Relaxed structures from a DFT study of Ni on Ge's site at the 30° Shockley partial in Ge (Fd-3m)

They can include metastable forms and reference structures, such as a clean host or a free molecule. Learned potentials proposed many of the starting structures, and made any amorphous part.

The defect in the dipole's cell (Ge575Ni, charge -2), relaxed in r2SCAN:
576
Lattice="21.4749 -19.7064 0.976 20.3655 19.7064 -0.8394 0 0 16.0607" pbc="T T T"
Ge 12.513 9.424 -0.327
Ge 28.772 10.245 -0.29
Ge 17.224 6.143 -0.159
Ge 26.494 6.959 -0.197
Ge 26.47 9.408 -0.202
Ge 14.854 10.236 -0.209
Ge 14.878 12.706 -0.187
Ge 17.28 3.685 -0.09
Ge 24.247 3.681 -0.083
Ge 24.188 6.135 -0.137
Ge 19.547 6.957 -0.132
Ge 19.525 9.416 -0.148
Ge 21.846 10.234 -0.147
Ge 21.852 12.693 -0.116
Ge 17.218 13.518 -0.122
Ge 24.169 13.513 -0.146
Ge 24.206 15.97 -0.078
Ge 21.944 2.859 -0.049
Ge 17.279 15.98 -0.047
Ge 19.619 16.808 -0.024
Ge 19.749 -0.417 0.092
Ge 15.2 0.402 0.076
Ge 22.047 0.403 0.069
Ge 19.893 -2.873 0.197
Ge 12.935 -0.431 0.155
Ge 12.972 -2.904 0.287
Ge 26.894 -2.854 0.27
Ge 29.341 -6.934 0.438
Ge 10.748 -6.307 0.456
Ge 10.743 -3.9 0.457
Ge 31.682 -3.616 0.477
Ge 8.411 -7.029 0.579
Ge 31.68 -6.097 0.563
Ge 6.143 -2.896 0.7
Ge 34.037 -2.852 0.896
Ge 6.203 -0.41 0.876
Ge 3.947 0.43 0.972
Ge 41.283 -0.424 1.103
Ge 38.994 0.411 1.156
Ge 4.23 2.889 1.2
Ge 34.234 -0.394 1.323
Ge 6.6 3.691 1.282
Ge 6.647 6.159 1.371
Ge 34.542 3.749 1.473
Ge 34.573 6.188 1.523
Ge 8.996 6.946 1.586
Ge 29.954 6.984 1.647
Ge 32.235 2.974 1.68
Ge 29.941 9.428 1.682
Ge 11.353 10.264 1.66
Ge 9.6 -0.655 1.794
Ge 11.434 2.81 1.757
Ge 13.755 3.67 1.837
Ge 27.718 3.659 1.812
Ge 13.711 6.136 1.754
Ge 27.665 6.122 1.787
Ge 16.041 6.957 1.833
Ge 16.029 9.421 1.812
Ge 25.313 10.226 1.814
Ge 25.313 12.676 1.842
Ge 30.024 -0.403 1.935
Ge 18.458 2.86 1.943
Ge 25.412 2.863 1.931
Ge 20.77 3.678 1.945
Ge 20.712 6.135 1.885
Ge 23.026 6.954 1.87
Ge 23.001 9.408 1.857
Ge 18.358 10.237 1.857
Ge 18.374 12.699 1.887
Ge 20.701 13.518 1.902
Ge 20.753 15.978 1.975
Ge 23.076 16.809 1.954
Ge 16.287 -0.423 2.138
Ge 23.229 -0.418 2.083
Ge 11.749 0.382 2.136
Ge 18.586 0.405 2.097
Ge 25.515 0.409 2.054
Ge 18.752 -16.822 2.179
Ge 21.076 -15.989 2.164
Ge 21.133 -13.529 2.242
Ge 21.074 -3.692 2.216
Ge 16.424 -2.88 2.228
Ge 23.386 -2.872 2.221
Ge 16.514 -12.698 2.296
Ge 23.46 -12.707 2.263
Ge 16.522 -10.247 2.326
Ge 23.482 -10.245 2.298
Ge 18.833 -9.425 2.29
Ge 25.811 -9.426 2.349
Ge 18.815 -6.969 2.281
Ge 25.805 -6.962 2.331
Ge 14.172 -6.173 2.344
Ge 21.128 -6.148 2.272
Ge 14.131 -3.717 2.292
Ge 28.094 -3.668 2.326
Ge 32.189 0.614 2.32
Ge 11.893 -9.475 2.446
Ge 28.133 -6.134 2.416
Ge 9.584 -3.013 2.432
Ge 30.422 -2.81 2.406
Ge 30.494 -10.273 2.52
Ge 11.882 -7.033 2.474
Ge 32.848 -6.962 2.594
Ge 7.256 -6.22 2.606
Ge 7.278 -3.781 2.652
Ge 35.195 -6.167 2.791
Ge 7.579 0.376 2.8
Ge 35.246 -3.699 2.874
Ge 37.611 -2.899 2.95
Ge 2.829 -0.424 2.971
Ge 0.544 0.416 3.029
Ge 37.879 -0.437 3.16
Ge 35.616 0.393 3.242
Ge 7.8 2.825 3.271
Ge 35.685 2.878 3.428
Ge 10.175 6.083 3.631
Ge 33.422 6.999 3.552
Ge 10.171 3.586 3.69
Ge 31.089 3.867 3.661
Ge 31.084 6.274 3.673
Ge 12.512 6.936 3.737
Ge 12.516 9.419 3.696
Ge 28.789 10.228 3.72
Ge 28.857 2.872 3.839
Ge 26.507 6.955 3.804
Ge 26.478 9.408 3.805
Ge 14.854 10.239 3.809
Ge 14.875 12.711 3.837
Ge 14.949 2.852 3.89
Ge 17.271 3.676 3.929
Ge 24.25 3.684 3.932
Ge 17.218 6.137 3.859
Ge 24.196 6.138 3.876
Ge 19.54 6.955 3.884
Ge 19.524 9.415 3.866
Ge 21.845 10.235 3.868
Ge 21.859 12.695 3.896
Ge 17.215 13.517 3.901
Ge 24.178 13.518 3.865
Ge 24.226 15.976 3.93
Ge 28.906 0.398 3.97
Ge 21.948 2.86 3.965
Ge 17.271 15.979 3.982
Ge 19.608 16.808 4
Ge 19.784 -0.416 4.102
Ge 26.634 -0.411 4.097
Ge 15.076 0.399 4.128
Ge 22.077 0.405 4.083
Ge 22.214 -16.817 4.164
Ge 17.623 -15.987 4.213
Ge 24.555 -15.986 4.192
Ge 17.598 -3.699 4.237
Ge 19.9 -2.872 4.213
Ge 12.768 -0.458 4.235
Ge 17.664 -13.529 4.284
Ge 24.617 -13.524 4.274
Ge 19.98 -12.705 4.26
Ge 26.958 -12.71 4.344
Ge 19.993 -10.245 4.295
Ge 15.364 -9.429 4.344
Ge 22.313 -9.425 4.302
Ge 15.346 -6.979 4.34
Ge 22.297 -6.966 4.291
Ge 17.652 -6.153 4.289
Ge 24.619 -6.15 4.322
Ge 24.567 -3.691 4.257
Ge 12.974 -2.907 4.31
Ge 26.884 -2.86 4.297
Ge 13.065 -10.276 4.423
Ge 26.987 -10.239 4.372
Ge 29.327 -9.424 4.499
Ge 29.336 -6.939 4.452
Ge 10.701 -6.18 4.479
Ge 10.686 -3.716 4.49
Ge 31.679 -3.593 4.49
Ge 8.408 -7.03 4.593
Ge 31.677 -6.088 4.554
Ge 6.187 -2.926 4.706
Ge 6.4 -0.458 4.822
Ge 34.075 -2.861 4.878
Ge 4.099 0.409 4.936
Ge 32.29 0.623 4.894
Ge 34.438 -0.422 5.23
Ge 41.227 -0.425 5.161
Ge 38.941 0.413 5.228
Ge 4.252 2.879 5.204
Ge 6.614 3.682 5.277
Ge 6.656 6.154 5.377
Ge 34.575 3.766 5.459
Ge 34.585 6.204 5.535
Ge 32.279 2.978 5.573
Ge 9.002 6.945 5.597
Ge 29.949 7.012 5.721
Ge 29.941 9.447 5.726
Ge 11.346 10.28 5.67
Ge 11.402 2.793 5.788
Ge 27.705 3.697 5.848
Ge 13.701 6.122 5.777
Ge 27.656 6.152 5.813
Ge 16.034 6.948 5.85
Ge 16.027 9.414 5.826
Ge 25.312 10.227 5.822
Ge 30.25 -0.363 5.922
Ge 25.411 2.867 5.949
Ge 13.737 3.65 5.859
Ge 20.715 6.137 5.897
Ge 23.027 6.956 5.882
Ge 23.001 9.409 5.87
Ge 18.359 10.231 5.872
Ge 18.381 12.693 5.901
Ge 25.307 12.675 5.858
Ge 20.707 13.517 5.913
Ge 18.462 2.861 5.956
Ge 20.772 3.68 5.959
Ge 20.764 15.976 5.984
Ge 23.089 16.809 5.961
Ge 16.325 -0.423 6.109
Ge 23.225 -0.415 6.12
Ge 18.614 0.407 6.089
Ge 25.515 0.411 6.101
Ge 18.747 -16.819 6.205
Ge 21.073 -15.984 6.188
Ge 21.073 -3.689 6.236
Ge 16.431 -2.88 6.237
Ge 23.385 -2.87 6.245
Ge 21.131 -13.525 6.262
Ge 16.525 -12.689 6.307
Ge 23.458 -12.699 6.282
Ge 16.526 -10.239 6.342
Ge 23.484 -10.236 6.315
Ge 18.837 -9.42 6.308
Ge 18.815 -6.965 6.301
Ge 25.812 -6.951 6.348
Ge 21.128 -6.146 6.293
Ge 14.139 -3.717 6.315
Ge 28.107 -3.648 6.35
Ge 11.574 0.356 6.259
Ge 11.896 -9.47 6.435
Ge 25.815 -9.418 6.368
Ge 11.888 -7.033 6.439
Ge 14.181 -6.172 6.354
Ge 28.145 -6.121 6.431
Ge 30.445 -2.794 6.424
Ge 30.494 -10.273 6.537
Ge 32.833 -6.937 6.612
Ge 7.25 -6.228 6.627
Ge 9.55 -3.002 6.581
Ge 7.256 -3.791 6.701
Ge 35.184 -6.158 6.813
Ge 35.222 -3.688 6.907
Ge 2.9 -0.422 6.929
Ge 7.391 0.413 6.926
Ge 37.585 -2.888 6.972
Ge 0.615 0.418 6.998
Ge 37.748 -0.417 7.22
Ge 9.528 -0.649 7.258
Ge 35.449 0.443 7.324
Ge 7.763 2.848 7.306
Ge 35.649 2.911 7.456
Ge 33.428 7.006 7.569
Ge 10.152 3.594 7.712
Ge 31.153 3.7 7.667
Ge 10.165 6.09 7.651
Ge 31.133 6.159 7.679
Ge 12.511 9.43 7.707
Ge 28.773 10.247 7.743
Ge 12.505 6.944 7.751
Ge 26.49 6.975 7.821
Ge 26.468 9.419 7.818
Ge 14.854 10.236 7.82
Ge 14.879 12.705 7.845
Ge 14.965 2.851 7.903
Ge 28.862 2.894 7.853
Ge 17.279 3.685 7.942
Ge 24.244 3.685 7.95
Ge 17.225 6.144 7.873
Ge 24.188 6.14 7.891
Ge 19.547 6.958 7.899
Ge 19.526 9.416 7.884
Ge 21.846 10.235 7.884
Ge 21.853 12.693 7.915
Ge 17.22 13.517 7.907
Ge 24.17 13.512 7.884
Ge 29.078 0.448 7.964
Ge 21.943 2.86 7.979
Ge 17.281 15.979 7.985
Ge 24.207 15.97 7.953
Ge 19.621 16.808 8.006
Ge 19.76 -0.415 8.13
Ge 26.77 -0.395 8.079
Ge 15.197 0.402 8.11
Ge 22.064 0.405 8.115
Ge 22.232 -16.815 8.173
Ge 17.608 -15.986 8.235
Ge 24.57 -15.986 8.197
Ge 19.901 -2.87 8.234
Ge 12.933 -0.432 8.188
Ge 17.659 -13.526 8.303
Ge 24.625 -13.523 8.283
Ge 19.977 -12.703 8.279
Ge 19.997 -10.243 8.311
Ge 22.317 -9.419 8.32
Ge 22.308 -6.959 8.307
Ge 17.645 -6.149 8.308
Ge 24.631 -6.138 8.341
Ge 17.596 -3.693 8.256
Ge 24.584 -3.676 8.275
Ge 12.972 -2.904 8.318
Ge 26.907 -2.849 8.327
Ge 26.966 -12.714 8.355
Ge 13.051 -10.253 8.44
Ge 26.99 -10.24 8.388
Ge 15.362 -9.431 8.362
Ge 15.339 -6.98 8.359
Ge 29.327 -9.418 8.515
Ge 29.332 -6.931 8.476
Ge 10.749 -6.306 8.486
Ge 10.743 -3.899 8.488
Ge 31.657 -3.565 8.542
Ge 8.412 -7.028 8.61
Ge 31.666 -6.067 8.581
Ge 6.144 -2.897 8.73
Ge 34.044 -2.835 8.911
Ge 6.201 -0.41 8.907
Ge 3.945 0.43 9.004
Ge 41.296 -0.424 9.131
Ge 39.012 0.415 9.188
Ge 4.231 2.89 9.232
Ge 34.273 -0.385 9.333
Ge 6.6 3.693 9.313
Ge 6.648 6.162 9.403
Ge 34.554 3.763 9.508
Ge 34.583 6.201 9.557
Ge 8.996 6.951 9.618
Ge 32.249 2.998 9.722
Ge 29.962 6.998 9.696
Ge 29.946 9.437 9.719
Ge 11.346 10.288 9.685
Ge 9.598 -0.655 9.825
Ge 11.434 2.81 9.788
Ge 13.711 6.137 9.784
Ge 27.657 6.175 9.812
Ge 16.028 9.424 9.843
Ge 25.315 10.225 9.844
Ge 13.754 3.671 9.867
Ge 27.699 3.735 9.852
Ge 20.714 6.135 9.915
Ge 16.041 6.959 9.864
Ge 23.027 6.954 9.901
Ge 23.002 9.409 9.887
Ge 18.358 10.238 9.887
Ge 18.373 12.7 9.919
Ge 25.314 12.675 9.872
Ge 20.7 13.519 9.932
Ge 18.46 2.861 9.973
Ge 25.422 2.871 9.954
Ge 20.773 3.679 9.977
Ge 20.752 15.978 10.007
Ge 23.076 16.807 9.985
Ge 23.294 -0.404 10.115
Ge 30.066 -0.329 10.101
Ge 18.588 0.406 10.129
Ge 25.608 0.419 10.099
Ge 18.758 -16.819 10.213
Ge 21.081 -15.985 10.196
Ge 16.289 -0.422 10.169
Ge 11.747 0.382 10.167
Ge 21.136 -13.525 10.275
Ge 16.523 -12.689 10.328
Ge 23.463 -12.702 10.295
Ge 23.487 -10.238 10.33
Ge 18.84 -9.417 10.322
Ge 18.824 -6.961 10.313
Ge 21.138 -6.138 10.307
Ge 14.132 -3.714 10.323
Ge 21.091 -3.68 10.252
Ge 16.425 -2.878 10.26
Ge 23.408 -2.859 10.268
Ge 32.263 0.64 10.322
Ge 16.529 -10.239 10.359
Ge 25.815 -9.416 10.383
Ge 25.815 -6.949 10.368
Ge 14.175 -6.169 10.376
Ge 28.112 -3.643 10.388
Ge 11.897 -9.466 10.48
Ge 11.884 -7.027 10.507
Ge 28.142 -6.115 10.459
Ge 9.583 -3.013 10.463
Ge 30.426 -2.761 10.492
Ge 30.493 -10.265 10.555
Ge 32.835 -6.927 10.631
Ge 7.257 -6.221 10.638
Ge 7.278 -3.782 10.684
Ge 35.192 -6.161 10.815
Ge 7.577 0.375 10.831
Ge 35.238 -3.697 10.905
Ge 37.607 -2.897 10.975
Ge 2.827 -0.425 11.005
Ge 0.542 0.416 11.064
Ge 37.892 -0.437 11.185
Ge 35.633 0.387 11.272
Ge 7.799 2.825 11.302
Ge 35.683 2.868 11.461
Ge 33.428 7.005 11.587
Ge 10.171 3.587 11.72
Ge 31.097 3.859 11.717
Ge 10.175 6.085 11.661
Ge 31.101 6.265 11.714
Ge 12.513 9.428 11.719
Ge 28.841 2.934 11.841
Ge 12.511 6.942 11.762
Ge 26.507 6.962 11.847
Ge 26.477 9.412 11.841
Ge 14.851 10.245 11.838
Ge 28.79 10.229 11.757
Ge 14.95 2.853 11.919
Ge 17.218 6.138 11.888
Ge 24.199 6.136 11.905
Ge 19.542 6.955 11.914
Ge 19.524 9.415 11.897
Ge 21.846 10.234 11.898
Ge 14.868 12.717 11.867
Ge 21.859 12.694 11.927
Ge 17.211 13.519 11.93
Ge 24.178 13.514 11.897
Ge 21.955 2.862 11.993
Ge 17.273 3.678 11.959
Ge 24.259 3.681 11.965
Ge 17.264 15.981 12.011
Ge 24.225 15.973 11.962
Ge 19.602 16.808 12.029
Ge 19.799 -0.413 12.124
Ge 22.097 0.407 12.103
Ge 22.215 -16.816 12.197
Ge 17.619 -15.987 12.245
Ge 24.555 -15.984 12.224
Ge 19.904 -2.869 12.243
Ge 26.773 -0.35 12.162
Ge 15.075 0.4 12.156
Ge 29.065 0.529 12.208
Ge 17.666 -13.53 12.317
Ge 24.62 -13.521 12.306
Ge 19.982 -12.701 12.293
Ge 19.999 -10.24 12.327
Ge 22.32 -9.414 12.334
Ge 22.314 -6.952 12.324
Ge 17.655 -6.151 12.32
Ge 17.601 -3.696 12.267
Ge 24.614 -3.659 12.3
Ge 12.973 -2.906 12.34
Ge 12.767 -0.458 12.265
Ge 26.959 -12.704 12.376
Ge 26.992 -10.232 12.405
Ge 15.367 -9.426 12.376
Ge 15.35 -6.976 12.371
Ge 24.638 -6.124 12.361
Ge 26.938 -2.808 12.372
Ge 13.07 -10.272 12.456
Ge 29.329 -9.409 12.534
Ge 29.347 -6.921 12.496
Ge 10.701 -6.179 12.512
Ge 10.685 -3.715 12.521
Ge 8.408 -7.029 12.627
Ge 31.676 -6.042 12.6
Ge 31.654 -3.532 12.612
Ge 6.185 -2.926 12.736
Ge 34.078 -2.856 12.905
Ge 6.398 -0.458 12.853
Ge 32.155 0.417 12.853
Ge 4.096 0.409 12.968
Ge 34.401 -0.412 13.229
Ge 41.219 -0.425 13.197
Ge 4.252 2.879 13.235
Ge 38.93 0.41 13.265
Ge 6.614 3.682 13.307
Ge 6.657 6.154 13.406
Ge 34.519 3.711 13.483
Ge 32.239 2.814 13.594
Ge 34.565 6.161 13.564
Ge 9.002 6.946 13.627
Ge 11.348 10.279 13.698
Ge 11.403 2.793 13.817
Ge 13.7 6.125 13.803
Ge 29.952 7 13.755
Ge 29.943 9.438 13.759
Ge 13.737 3.653 13.887
Ge 27.715 3.697 13.889
Ge 20.716 6.136 13.927
Ge 27.657 6.147 13.855
Ge 16.034 6.951 13.879
Ge 23.03 6.952 13.912
Ge 16.026 9.417 13.855
Ge 23.001 9.406 13.901
Ge 18.358 10.232 13.902
Ge 25.313 10.222 13.86
Ge 18.378 12.694 13.93
Ge 25.308 12.671 13.893
Ge 20.705 13.516 13.943
Ni 30.276 -0.306 13.958
Ge 18.465 2.862 13.985
Ge 25.42 2.862 13.982
Ge 20.776 3.679 13.988
Ge 20.76 15.976 14.013
Ge 23.086 16.808 13.991
Ge 16.326 -0.423 14.133
Ge 23.233 -0.413 14.142
Ge 18.616 0.407 14.109
Ge 25.524 0.404 14.128
Ge 18.744 -16.82 14.236
Ge 21.071 -15.983 14.219
Ge 21.133 -13.522 14.293
Ge 16.507 -12.711 14.338
Ge 23.461 -12.691 14.312
Ge 23.494 -10.225 14.345
Ge 18.83 -9.428 14.339
Ge 18.813 -6.971 14.331
Ge 21.127 -6.148 14.322
Ge 14.138 -3.718 14.344
Ge 21.076 -3.69 14.264
Ge 16.43 -2.88 14.265
Ge 23.387 -2.868 14.273
Ge 11.574 0.356 14.289
Ge 16.518 -10.255 14.372
Ge 25.827 -9.396 14.398
Ge 25.844 -6.92 14.381
Ge 14.179 -6.173 14.383
Ge 28.244 -3.55 14.401
Ge 11.895 -9.473 14.467
Ge 11.888 -7.036 14.47
Ge 28.178 -6.051 14.467
Ge 30.496 -10.273 14.565
Ge 32.832 -6.942 14.639
Ge 9.55 -3.002 14.612
Ge 30.573 -2.498 14.557
Ge 7.249 -6.227 14.659
Ge 7.255 -3.79 14.732
Ge 35.179 -6.154 14.847
Ge 35.218 -3.684 14.936
Ge 37.578 -2.89 15.003
Ge 2.895 -0.423 14.962
Ge 0.608 0.417 15.032
Ge 7.392 0.413 14.956
Ge 9.529 -0.649 15.288
Ge 37.715 -0.418 15.253
Ge 35.401 0.431 15.345
Ge 7.763 2.848 15.335
Ge 35.632 2.897 15.478
Ge 33.413 6.981 15.593
Ge 10.153 3.593 15.742
Ge 31.125 3.628 15.668
Ge 10.166 6.088 15.68
Ge 31.125 6.105 15.703
Ge 29.03 0.271 15.781
Ge 12.506 6.94 15.78
Ge 28.853 2.763 15.862
Ge 14.965 2.852 15.931
Ge 26.718 -0.401 16.149
Ge 22.229 -16.816 16.203
Ge 24.568 -15.986 16.227
Ge 17.593 -15.994 16.262
Ge 17.652 -13.535 16.332
Ge 24.625 -13.524 16.312
Ge 19.971 -12.709 16.308
Ge 19.993 -10.25 16.34
Ge 22.313 -9.425 16.348
Ge 22.303 -6.967 16.335
Ge 17.64 -6.155 16.336
Ge 17.59 -3.697 16.284
Ge 24.58 -3.689 16.298
Ge 26.965 -12.715 16.383
Ge 26.992 -10.242 16.415
Ge 15.354 -9.443 16.39
Ge 15.334 -6.989 16.388
Ge 24.624 -6.145 16.365
Ge 13.044 -10.272 16.468
Ge 29.327 -9.419 16.542
